Relaxed structures from a DFT study of gaseous GeF(OH)2; name: fluorodihydroxogermanium

They can include metastable forms and fragments. An ion may have rearranged or come apart. Learned potentials proposed many of the starting structures.

The neutral form of GeF(OH)2 (1 F, 1 Ge, 2 H and 2 O atoms, doublet), relaxed in ωB97X-D3(BJ):
6
pbc="F F F"
Ge -0.014 -0.476 -0.249
F 1.497 0.06 -0.962
O 0.15 -0.408 1.508
H 0.938 -0.859 1.827
O -1.253 0.735 -0.593
H -1.319 0.948 -1.53

The cation of GeF(OH)2 (1 F, 1 Ge, 2 H and 2 O atoms, charge +1, singlet), relaxed in ωB97X-D3(BJ):
6
pbc="F F F"
Ge 0.11 0 -0.073
F 1.506 0.005 -0.998
O 0.117 -0.593 1.502
H 0.955 -0.934 1.857
O -1.342 0.588 -0.69
H -1.345 0.935 -1.598

The anion of GeF(OH)2 (1 F, 1 Ge, 2 H and 2 O atoms, charge -1, singlet), relaxed in ωB97X-D3(BJ):
6
pbc="F F F"
Ge -0.192 -1.004 -0.368
F 1.258 -0.177 -1.197
O 0.371 -0.781 1.387
H 0.339 0.165 1.57
O -1.175 0.591 -0.461
H -0.602 1.206 -0.931
